Relaxed point defects in Ba4HfO6 (R-3c)

Each is one defect in a periodic cell, named by the atoms that it adds and removes. Nearby atoms may have rearranged, and its site needn't be the most stable one. Unless it was free, the lattice is the bulk crystal's, which may come from another functional.

Mg in place of one Hf atom (Ba24Hf5MgO36, charge +1, atomic moments summing to 0.9 μB), relaxed in r2SCAN:
66
Lattice="5.1954 8.9987 0 10.3908 0 0 0 0 -12.9094" pbc="T T T"
Mg 0.273 0.209 -12.906
O 14.611 7.729 -12.219
O 9.336 4.679 -12.032
O 9.74 7.598 -11.991
O 12.121 5.759 -11.944
Ba 7.118 6.334 -11.924
Ba 5.21 3.024 -11.831
Ba 11.842 2.979 -11.792
Ba 12.168 8.845 -11.731
O 1.765 0.184 -11.566
O 9.429 1.581 -11.57
Hf 10.39 6.019 -10.765
O 5.782 4.668 -9.858
O 6.207 1.667 -9.821
O 3.467 2.838 -9.833
Ba 15.473 8.969 -9.762
Ba 3.686 0.013 -9.663
Ba 8.509 3.304 -9.636
Ba 13.606 5.676 -9.579
O 8.664 6.205 -9.564
O 11.055 4.437 -9.525
O 11.405 7.395 -9.525
Hf 5.166 3.019 -8.606
O 9.689 1.548 -7.709
O 14.541 7.602 -7.69
O 6.842 8.813 -7.716
Ba 7.041 0.255 -7.529
Ba 1.842 2.716 -7.526
Ba 6.602 6.019 -7.55
Ba 10.341 6.002 -7.531
O 4.481 1.458 -7.378
O 6.884 3.245 -7.403
O 4.133 4.39 -7.364
Hf 15.552 8.987 -6.44
O 11.078 7.568 -5.579
O 11.403 4.594 -5.545
O 8.689 5.809 -5.509
Ba 5.223 3.019 -5.389
Ba 8.952 2.99 -5.355
Ba 13.708 6.215 -5.402
Ba 8.468 8.73 -5.359
O 8.642 0.179 -5.235
O 0.966 1.332 -5.153
O 5.853 7.431 -5.207
Hf 10.407 5.98 -4.316
O 4.263 1.574 -3.406
O 6.977 2.774 -3.382
O 4.562 4.534 -3.372
Ba 11.742 8.992 -3.377
Ba 1.878 3.164 -3.245
Ba 7.109 5.761 -3.235
O 9.746 4.459 -3.052
O 12.174 6.243 -3.111
O 9.455 7.405 -3.105
Ba 15.448 8.904 -3.109
Hf 5.281 2.947 -2.167
O 11.045 1.638 -1.356
O 6.423 7.603 -1.352
Ba 3.338 0.251 -1.09
Ba 3.763 5.808 -1.144
Ba 10.481 6.056 -1.089
Ba 8.6 2.82 -1.01
O 6.033 1.398 -0.941
O 3.55 3.092 -0.946
O 6.226 4.382 -0.925
O 14.065 8.383 -0.579

Mg in place of one Hf atom (Ba64Hf15MgO96, charge -2), relaxed in r2SCAN:
176
Lattice="-10.3908 5.9991 8.6063 -10.3908 -5.9991 -8.6063 0 -11.9983 8.6063" pbc="T T T"
Ba -10.391 -6 -5.51
Hf -5.196 -2.999 -4.303
O -11.415 -7.384 -3.388
O -8.681 -6.194 -3.388
O -11.078 -4.42 -3.389
Ba -8.954 -8.99 -3.247
Ba -13.7 -5.749 -3.247
Ba -8.52 -3.258 -3.247
O -11.411 -10.62 -3.061
O -5.88 -4.571 -3.062
O -13.883 -2.806 -3.063
Hf -10.391 -5.999 -2.2
O -6.899 -9.194 -1.234
O -14.905 -7.427 -1.234
O -9.371 -1.377 -1.234
Ba -10.399 -12.041 -1.078
Ba -12.261 -8.746 -1.087
Ba -7.079 -6.245 -1.087
Ba -15.62 -2.972 -1.078
Ba -11.835 -3.007 -1.087
Ba -5.156 -2.986 -1.078
O -9.706 -7.576 -0.934
O -12.1 -5.804 -0.935
O -9.369 -4.616 -0.935
Hf -5.196 -8.999 -0.001
Hf -10.392 0 -0.001
O -11.428 -13.365 0.938
O -8.687 -12.181 0.923
O -11.072 -10.416 0.91
O -16.598 -4.385 0.922
O -6.227 -4.381 0.911
O -13.876 -3.202 0.911
O -3.495 -3.214 0.938
O -16.252 -1.419 0.937
O -5.891 -1.432 0.922
Ba -9.019 -15.097 1.038
Ba -18.958 -2.636 1.037
Ba -3.2 -0.261 1.039
Ba -13.705 -11.757 1.077
Ba -8.52 -9.259 1.063
Ba -14.151 -5.99 1.063
Ba -10.392 -5.999 1.056
Ba -3.748 -5.99 1.076
Ba -8.505 -2.748 1.063
Ba -13.722 -0.25 1.076
O -5.885 -10.578 1.222
O -13.877 -8.802 1.226
O -16.611 -7.613 1.222
O -6.222 -7.616 1.226
O -11.076 -1.58 1.226
O -8.679 0.193 1.222
O -11.493 -16.552 1.287
O -0.704 -1.682 1.291
O -18.973 0.233 1.292
Hf -10.39 -12.006 2.146
Hf -15.595 -2.997 2.145
Hf -5.191 -2.994 2.146
O -6.907 -15.178 3.097
O -14.895 -13.423 3.069
O -9.37 -7.38 3.073
O -12.099 -6.194 3.073
O -1.711 -6.187 3.069
O -20.084 -4.426 3.097
O -9.707 -4.424 3.073
O -14.568 1.614 3.069
O -4.183 1.609 3.095
Ba -12.261 -14.769 3.211
Ba -7.084 -12.271 3.218
Ba -15.587 -8.985 3.232
Ba -11.826 -9 3.224
Ba -5.209 -9.006 3.231
Ba -17.477 -5.728 3.218
Ba -7.075 -5.741 3.224
Ba -12.274 -3.256 3.224
Ba -1.863 -3.234 3.212
Ba -17.05 0.006 3.212
Ba -10.379 -0.008 3.231
Ba -6.615 0.002 3.218
O -9.709 -13.561 3.388
O -12.103 -11.776 3.375
O -9.368 -10.608 3.379
O -14.896 -4.581 3.379
O -4.533 -4.593 3.376
O -17.282 -2.809 3.387
O -6.912 -2.807 3.379
O -14.539 -1.628 3.375
O -4.185 -1.626 3.388
Hf -10.392 -5.999 4.303
Hf -0.001 -5.999 4.303
Hf -5.196 3 4.302
O -16.599 -10.372 5.218
O -6.244 -10.37 5.23
O -13.872 -9.191 5.226
O -3.501 -9.188 5.218
O -16.25 -7.406 5.229
O -5.888 -7.417 5.225
O -11.416 -1.39 5.226
O -8.68 -0.223 5.23
O -11.074 1.563 5.217
Ba -14.169 -12 5.387
Ba -10.404 -11.991 5.374
Ba -3.732 -12.003 5.394
Ba -18.921 -8.764 5.393
Ba -8.51 -8.742 5.381
Ba -13.709 -6.257 5.381
Ba -3.307 -6.269 5.387
Ba -15.575 -2.992 5.373
Ba -8.957 -2.998 5.381
Ba -5.197 -3.013 5.374
Ba -13.699 0.273 5.387
Ba -8.522 2.77 5.393
O -16.599 -13.607 5.508
O -6.214 -13.611 5.536
O -11.077 -7.575 5.532
O -0.699 -7.571 5.509
O -19.072 -5.811 5.536
O -8.684 -5.805 5.532
O -11.414 -4.618 5.532
O -5.887 1.424 5.535
O -13.876 3.182 5.509
Hf -15.593 -9.004 6.459
Hf -5.189 -9 6.459
Hf -10.394 0.008 6.459
O -1.806 -12.229 7.317
O -20.08 -10.317 7.315
O -9.286 4.55 7.313
O -12.104 -12.192 7.383
O -9.707 -10.419 7.379
O -14.561 -4.382 7.379
O -4.173 -4.385 7.383
O -6.907 -3.196 7.38
O -14.898 -1.42 7.383
Ba -7.062 -11.748 7.528
Ba -12.279 -9.251 7.542
Ba -17.035 -6.008 7.529
Ba -10.392 -6 7.549
Ba -6.633 -6.007 7.542
Ba -12.263 -2.739 7.542
Ba -7.078 -0.241 7.529
Ba -17.586 -11.737 7.568
Ba -1.827 -9.358 7.566
Ba -11.762 3.101 7.567
O -14.893 -10.566 7.683
O -4.532 -10.579 7.668
O -17.288 -8.784 7.668
O -6.907 -8.796 7.694
O -14.556 -7.618 7.694
O -4.186 -7.613 7.682
O -9.711 -1.582 7.695
O -12.096 0.183 7.683
O -9.355 1.367 7.667
Mg -0.008 -11.991 8.606
Hf -5.196 -2.999 8.606
O -11.415 -7.382 9.54
O -8.683 -6.194 9.54
O -11.077 -4.422 9.54
Ba -15.627 -9.013 9.683
Ba -8.949 -8.992 9.692
Ba -5.164 -9.025 9.683
Ba -13.704 -5.753 9.692
Ba -8.522 -3.252 9.692
Ba -10.384 0.044 9.683
O -11.412 -10.622 9.839
O -5.878 -4.571 9.839
O -13.884 -2.804 9.839
Hf -10.391 -5.999 10.806
O -6.899 -9.193 11.667
O -14.903 -7.426 11.668
O -9.372 -1.378 11.667
Ba -12.262 -8.74 11.853
Ba -7.082 -6.249 11.852
Ba -11.829 -3.008 11.852
O -9.704 -7.578 11.994
O -12.102 -5.804 11.994
O -9.367 -4.614 11.993
Ba -10.391 -5.999 14.115

Fe in place of one Hf atom (Ba24FeHf5O36, charge -2, atomic moments summing to 3.9 μB), loosely relaxed in r2SCAN:
66
Lattice="5.1954 8.9987 0 10.3908 0 0 0 0 -12.9094" pbc="T T T"
Fe 10.389 0.004 -12.907
O 9.351 4.644 -12
O 12.062 5.795 -12.004
O 9.7 7.592 -11.989
Ba 11.757 2.917 -11.891
Ba 7.018 6.339 -11.904
Ba 12.356 8.732 -11.852
Ba 5.21 2.992 -11.812
O 1.706 0.216 -11.72
O 4.481 7.217 -11.553
O 9.216 1.501 -11.55
Hf 10.373 6.003 -10.785
O 6.177 1.589 -9.794
O 3.479 2.798 -9.814
O 5.888 4.538 -9.79
Ba 15.557 8.99 -9.817
Ba 3.737 0.004 -9.702
Ba 8.501 3.26 -9.686
Ba 13.686 5.721 -9.695
O 11.039 4.42 -9.539
O 8.673 6.23 -9.53
O 11.418 7.38 -9.538
Hf 5.186 2.984 -8.584
O 9.697 1.577 -7.671
O 14.551 7.612 -7.674
O 6.89 8.805 -7.701
Ba 1.849 2.736 -7.555
Ba 6.628 6.017 -7.558
Ba 10.399 6.011 -7.555
Ba 7.095 0.247 -7.537
O 4.486 1.408 -7.349
O 6.893 3.169 -7.342
O 4.169 4.371 -7.35
Hf 5.195 8.996 -6.455
O 11.418 4.626 -5.562
O 8.695 5.828 -5.57
O 11.103 7.59 -5.559
Ba 5.19 2.991 -5.353
Ba 13.738 6.259 -5.36
Ba 8.489 8.748 -5.372
Ba 8.957 2.981 -5.347
O 8.694 0.193 -5.21
O 1.033 1.385 -5.24
O 5.887 7.42 -5.237
Hf 10.401 6.012 -4.326
O 4.168 1.619 -3.372
O 6.912 2.768 -3.377
O 4.546 4.579 -3.367
Ba 1.898 3.273 -3.217
Ba 7.09 5.736 -3.227
Ba 11.848 8.996 -3.202
Ba 0.03 0.013 -3.091
O 9.7 4.46 -3.118
O 12.109 6.199 -3.097
O 9.413 7.408 -3.117
Hf 5.211 2.993 -2.122
O 6.37 7.493 -1.362
O 11.105 1.782 -1.349
O 13.88 8.779 -1.188
Ba 3.232 0.26 -1.06
Ba 10.375 6.01 -1.097
Ba 8.565 2.659 -1.006
Ba 3.828 6.081 -1.006
O 5.884 1.406 -0.915
O 3.521 3.203 -0.903
O 6.234 4.355 -0.909

Fe in place of one Hf atom (Ba24FeHf5O36, atomic moments summing to 3.8 μB), loosely relaxed in r2SCAN:
66
Lattice="5.1954 8.9987 0 10.3908 0 0 0 0 -12.9094" pbc="T T T"
O 9.401 4.567 -11.957
O 12.148 5.821 -11.973
O 9.727 7.534 -12.01
Ba 12.303 8.753 -11.911
O 9.468 1.258 -11.842
Ba 11.836 2.931 -11.824
Ba 5.183 3.064 -11.837
Ba 7.092 6.323 -11.819
O 4.542 7.581 -11.824
O 1.882 0.221 -11.521
Hf 10.425 5.991 -10.765
O 6.27 1.681 -9.856
O 3.513 2.838 -9.814
O 5.874 4.637 -9.825
Ba 0.023 0.005 -9.735
Ba 3.794 0 -9.67
Ba 8.521 3.29 -9.646
Ba 13.696 5.735 -9.635
O 11.112 4.426 -9.51
O 8.706 6.168 -9.538
O 11.437 7.382 -9.535
Hf 5.209 3.021 -8.604
O 9.714 1.574 -7.702
O 14.572 7.614 -7.69
O 6.911 8.805 -7.667
Ba 7.093 0.257 -7.559
Ba 1.879 2.74 -7.54
Ba 6.631 6.019 -7.521
Ba 10.377 6.012 -7.53
O 4.544 1.439 -7.388
O 6.927 3.228 -7.384
O 4.183 4.39 -7.359
Hf 0 0 -6.455
O 11.404 4.608 -5.546
O 8.658 5.768 -5.523
O 11.04 7.558 -5.52
Ba 5.21 2.982 -5.378
Ba 8.959 2.978 -5.392
Ba 13.703 6.263 -5.369
Ba 8.494 8.736 -5.347
O 8.677 0.195 -5.242
O 1.016 1.383 -5.22
O 5.872 7.423 -5.209
Hf 10.376 5.977 -4.304
O 4.149 1.616 -3.376
O 6.882 2.831 -3.371
O 4.473 4.571 -3.402
Ba 1.888 3.261 -3.271
Ba 7.063 5.712 -3.261
Ba 11.793 8.998 -3.242
Ba 15.565 8.989 -3.175
O 9.71 4.36 -3.083
O 12.072 6.16 -3.092
O 9.317 7.317 -3.049
Hf 5.161 3.007 -2.146
O 13.705 8.776 -1.387
O 11.042 1.416 -1.085
Ba 8.494 2.674 -1.087
Ba 10.402 5.93 -1.071
Ba 3.753 6.065 -1.089
O 6.117 7.739 -1.065
Ba 3.281 0.249 -0.996
O 6.186 4.43 -0.952
O 5.859 1.464 -0.902
O 3.439 3.178 -0.936
Fe 15.584 8.998 0

Fe in place of one Hf atom (Ba24FeHf5O36, charge +2, atomic moments summing to 3.8 μB), loosely relaxed in r2SCAN:
66
Lattice="5.1954 8.9987 0 10.3908 0 0 0 0 -12.9094" pbc="T T T"
O 9.398 4.575 -11.97
O 12.117 5.846 -11.974
O 9.662 7.568 -11.972
O 1.566 0.132 -11.808
O 9.495 1.285 -11.81
Ba 5.192 3.004 -11.843
Ba 11.819 2.966 -11.842
Ba 7.063 6.284 -11.844
O 4.528 7.578 -11.816
Ba 12.298 8.745 -11.845
Hf 10.392 5.998 -10.755
O 6.264 1.638 -9.861
O 3.483 2.752 -9.853
O 5.837 4.605 -9.856
Ba 5.192 8.989 -9.713
Ba 8.52 3.28 -9.638
Ba 13.676 5.73 -9.641
Ba 8.971 8.985 -9.645
O 11.105 4.438 -9.522
O 8.685 6.158 -9.519
O 11.385 7.4 -9.523
Hf 5.197 2.997 -8.63
O 9.701 1.567 -7.69
O 14.572 7.609 -7.688
O 6.898 8.812 -7.696
Ba 7.093 0.255 -7.536
Ba 1.869 2.734 -7.535
Ba 6.628 6.005 -7.532
Ba 10.389 6.002 -7.509
O 4.534 1.414 -7.41
O 6.899 3.216 -7.41
O 4.158 4.364 -7.405
Hf 5.195 8.998 -6.453
O 11.429 4.633 -5.504
O 8.685 5.781 -5.497
O 11.052 7.584 -5.499
Ba 5.194 2.995 -5.398
Ba 8.96 2.993 -5.377
Ba 13.716 6.264 -5.373
Ba 8.493 8.741 -5.374
O 8.686 0.186 -5.213
O 1.015 1.389 -5.22
O 5.886 7.429 -5.218
Hf 10.389 6 -4.28
O 4.2 1.596 -3.386
O 6.901 2.84 -3.39
O 4.482 4.559 -3.386
Ba 6.614 0.013 -3.264
Ba 1.911 3.268 -3.269
Ba 7.066 5.719 -3.268
Ba 10.393 0.007 -3.196
O 9.749 4.393 -3.053
O 12.101 6.246 -3.055
O 9.323 7.359 -3.048
Hf 5.194 2.999 -2.155
Ba 3.289 0.251 -1.062
O 11.059 1.42 -1.094
Ba 8.525 2.715 -1.066
Ba 3.768 6.031 -1.067
Ba 10.391 5.994 -1.064
O 6.092 7.713 -1.1
O 14.02 8.866 -1.101
O 5.925 1.43 -0.936
O 3.469 3.151 -0.936
O 6.188 4.421 -0.938
Fe 0 0 0

Fe in place of one Hf atom (Ba24FeHf5O36, charge -4), loosely relaxed in r2SCAN:
66
Lattice="5.1954 8.9987 0 10.3908 0 0 0 0 -12.9094" pbc="T T T"
Fe 5.186 8.971 -12.901
O 9.364 4.611 -11.989
O 12.09 5.787 -11.992
O 9.706 7.561 -11.989
Ba 11.757 2.876 -11.895
Ba 7.015 6.353 -11.883
Ba 12.392 8.736 -11.889
Ba 5.2 2.99 -11.829
O 1.765 0.174 -11.662
O 9.317 1.429 -11.662
O 4.479 7.381 -11.68
Hf 10.387 5.987 -10.78
Ba 10.385 0.005 -9.815
O 6.199 1.597 -9.805
O 3.484 2.802 -9.816
O 5.886 4.552 -9.812
Ba 8.503 3.25 -9.712
Ba 13.7 5.735 -9.719
Ba 8.95 8.988 -9.711
O 8.679 6.208 -9.551
O 11.048 4.403 -9.541
O 11.415 7.359 -9.548
Hf 5.188 2.985 -8.595
O 9.685 1.564 -7.677
O 14.574 7.602 -7.686
O 6.898 8.808 -7.679
Ba 7.083 0.219 -7.544
Ba 1.861 2.726 -7.545
Ba 6.624 6.007 -7.542
Ba 10.378 5.99 -7.546
O 4.489 1.421 -7.375
O 6.896 3.175 -7.381
O 4.165 4.378 -7.388
Hf 15.579 8.99 -6.458
O 11.405 4.607 -5.532
O 8.676 5.807 -5.533
O 11.078 7.562 -5.537
Ba 5.194 2.999 -5.371
Ba 8.94 2.976 -5.365
Ba 13.717 6.252 -5.376
Ba 8.488 8.759 -5.368
O 8.674 0.175 -5.235
O 0.992 1.383 -5.233
O 5.884 7.419 -5.239
Hf 10.382 5.992 -4.321
O 4.157 1.622 -3.373
O 6.895 2.763 -3.373
O 4.53 4.582 -3.369
Ba 1.878 3.239 -3.206
Ba 7.075 5.734 -3.192
Ba 11.818 8.988 -3.203
O 9.687 4.426 -3.102
O 12.093 6.175 -3.105
O 9.375 7.381 -3.102
Ba 5.191 8.984 -3.097
Hf 5.192 2.987 -2.136
O 11.11 1.625 -1.261
O 13.81 8.783 -1.257
O 6.246 7.551 -1.245
Ba 10.38 5.983 -1.085
Ba 3.192 0.239 -1.027
Ba 8.57 2.617 -1.032
Ba 3.818 6.096 -1.029
O 5.869 1.414 -0.929
O 3.496 3.195 -0.922
O 6.22 4.358 -0.929

Fe in place of one Hf atom (Ba24FeHf5O36, charge -3, atomic moments summing to 3.3 μB), loosely relaxed in r2SCAN:
66
Lattice="5.1954 8.9987 0 10.3908 0 0 0 0 -12.9094" pbc="T T T"
O 9.371 4.619 -11.999
O 12.08 5.782 -12.012
O 9.735 7.57 -12.012
Ba 11.787 2.891 -11.892
Ba 7.04 6.344 -11.887
Ba 12.354 8.732 -11.873
Ba 5.205 3.021 -11.804
O 1.883 0.243 -11.574
O 9.252 1.447 -11.61
O 4.501 7.196 -11.549
Hf 10.391 5.991 -10.796
O 6.186 1.6 -9.794
O 3.503 2.834 -9.787
O 5.911 4.542 -9.771
Ba 5.195 8.982 -9.83
Ba 3.775 0 -9.693
Ba 8.503 3.252 -9.709
Ba 13.693 5.728 -9.677
O 11.437 7.361 -9.55
O 11.045 4.403 -9.546
O 8.686 6.22 -9.548
Hf 5.199 2.991 -8.57
O 9.708 1.566 -7.692
O 14.567 7.607 -7.673
O 6.904 8.789 -7.679
Ba 1.854 2.734 -7.551
Ba 10.392 6.005 -7.563
Ba 7.104 0.231 -7.549
Ba 6.633 6.011 -7.533
O 4.497 1.417 -7.338
O 6.912 3.158 -7.336
O 4.191 4.383 -7.332
Hf 5.196 8.997 -6.455
O 11.396 4.614 -5.576
O 8.674 5.839 -5.572
O 11.09 7.58 -5.569
Ba 8.952 2.987 -5.373
Ba 13.733 6.26 -5.358
Ba 8.481 8.765 -5.362
Ba 5.193 2.995 -5.346
O 8.681 0.207 -5.23
O 1.018 1.39 -5.236
O 5.877 7.432 -5.214
Hf 10.387 6.006 -4.338
O 4.148 1.636 -3.36
O 6.898 2.777 -3.361
O 4.54 4.594 -3.362
Ba 6.616 0 -3.213
Ba 1.893 3.268 -3.231
Ba 7.084 5.744 -3.2
Ba 10.391 0.019 -3.078
O 9.676 4.455 -3.137
O 12.084 6.164 -3.122
O 9.4 7.398 -3.116
Hf 5.194 3.006 -2.113
O 11.086 1.8 -1.357
O 6.335 7.551 -1.3
O 13.703 8.754 -1.335
Ba 10.379 5.979 -1.105
Ba 3.234 0.266 -1.037
Ba 8.546 2.652 -1.025
Ba 3.801 6.107 -1.013
O 5.851 1.428 -0.896
O 3.504 3.216 -0.897
O 6.215 4.378 -0.91
Fe 0.001 0.002 -0.001

Fe in place of one Hf atom (Ba24FeHf5O36, charge -1, atomic moments summing to 4.8 μB), loosely relaxed in r2SCAN:
66
Lattice="5.1954 8.9987 0 10.3908 0 0 0 0 -12.9094" pbc="T T T"
O 9.373 4.613 -11.984
O 12.092 5.809 -11.986
O 9.701 7.57 -11.986
Ba 11.79 2.931 -11.867
Ba 7.042 6.32 -11.861
Ba 12.341 8.741 -11.861
Ba 5.196 3 -11.83
O 1.719 0.194 -11.687
O 9.361 1.394 -11.678
O 4.498 7.395 -11.671
Hf 10.389 5.998 -10.766
O 6.219 1.621 -9.827
O 3.489 2.796 -9.827
O 5.874 4.572 -9.827
Ba 5.197 8.992 -9.753
Ba 8.513 3.253 -9.694
Ba 13.7 5.743 -9.692
Ba 8.958 8.994 -9.696
O 11.068 4.416 -9.527
O 8.682 6.2 -9.526
O 11.42 7.378 -9.526
Hf 5.196 2.999 -8.601
O 9.707 1.579 -7.683
O 14.563 7.611 -7.679
O 6.905 8.805 -7.681
Ba 7.088 0.249 -7.541
Ba 1.872 2.742 -7.539
Ba 6.632 6.007 -7.545
Ba 10.391 6.002 -7.534
O 4.512 1.417 -7.376
O 6.908 3.197 -7.375
O 4.171 4.381 -7.374
Hf 0 0 -6.454
O 11.414 4.616 -5.536
O 8.677 5.802 -5.535
O 11.075 7.58 -5.535
Ba 5.196 2.994 -5.375
Ba 8.951 2.99 -5.366
Ba 13.716 6.253 -5.367
Ba 8.5 8.752 -5.368
O 8.682 0.192 -5.227
O 1.023 1.386 -5.228
O 5.881 7.42 -5.226
Hf 10.39 5.999 -4.309
O 4.165 1.619 -3.38
O 6.905 2.797 -3.381
O 4.519 4.58 -3.382
Ba 6.625 0.003 -3.213
Ba 10.388 0.003 -3.155
Ba 1.888 3.259 -3.215
Ba 7.072 5.744 -3.213
O 9.711 4.425 -3.084
O 12.096 6.203 -3.083
O 9.366 7.376 -3.083
Hf 5.196 2.999 -2.141
O 11.089 1.602 -1.24
O 6.227 7.602 -1.233
O 13.865 8.805 -1.222
Ba 10.39 5.996 -1.079
Ba 3.246 0.255 -1.046
Ba 8.547 2.681 -1.047
Ba 3.794 6.068 -1.046
O 5.887 1.428 -0.922
O 3.494 3.189 -0.921
O 6.213 4.384 -0.922
Fe 10.389 0.002 0.001

Fe in place of one Hf atom (Ba24FeHf5O36, charge +1, atomic moments summing to 2.9 μB), loosely relaxed in r2SCAN:
66
Lattice="5.1954 8.9987 0 10.3908 0 0 0 0 -12.9094" pbc="T T T"
O 9.395 4.577 -11.969
O 12.118 5.845 -11.971
O 9.66 7.57 -11.974
O 1.569 0.131 -11.802
O 9.491 1.286 -11.81
Ba 5.191 3.008 -11.843
Ba 11.816 2.97 -11.842
Ba 7.062 6.279 -11.845
O 4.529 7.578 -11.817
Ba 12.298 8.742 -11.844
Hf 10.391 6 -10.753
O 6.272 1.646 -9.862
O 3.48 2.749 -9.857
O 5.832 4.613 -9.854
Ba 15.578 8.991 -9.708
Ba 8.52 3.28 -9.636
Ba 13.675 5.731 -9.639
Ba 8.973 8.984 -9.64
O 11.105 4.44 -9.517
O 8.681 6.16 -9.522
O 11.386 7.402 -9.522
Hf 5.196 2.998 -8.63
O 9.701 1.571 -7.692
O 14.565 7.61 -7.685
O 6.9 8.807 -7.694
Ba 7.09 0.259 -7.539
Ba 1.871 2.736 -7.536
Ba 6.623 6.005 -7.53
Ba 10.386 6.006 -7.507
O 4.537 1.41 -7.414
O 6.902 3.221 -7.412
O 4.15 4.36 -7.408
Hf 5.196 8.998 -6.454
O 11.435 4.637 -5.504
O 8.685 5.777 -5.499
O 11.052 7.587 -5.496
Ba 5.199 2.994 -5.402
Ba 8.958 2.994 -5.376
Ba 13.72 6.256 -5.374
Ba 8.498 8.741 -5.373
O 8.685 0.189 -5.215
O 1.02 1.388 -5.223
O 5.886 7.428 -5.214
Hf 10.39 5.999 -4.281
O 4.198 1.596 -3.385
O 6.904 2.836 -3.384
O 4.481 4.558 -3.388
Ba 6.609 0.015 -3.266
Ba 1.912 3.269 -3.272
Ba 7.068 5.713 -3.274
Ba 0.008 0.009 -3.201
O 9.756 4.385 -3.055
O 12.107 6.25 -3.054
O 9.313 7.351 -3.05
Hf 5.195 2.997 -2.153
Ba 3.291 0.251 -1.065
O 11.059 1.42 -1.094
Ba 8.527 2.721 -1.065
Ba 3.767 6.028 -1.064
Ba 10.394 5.991 -1.066
O 6.095 7.711 -1.1
O 14.017 8.866 -1.109
O 5.927 1.428 -0.931
O 3.466 3.151 -0.936
O 6.19 4.421 -0.938
Fe 0 -0.001 -0.001
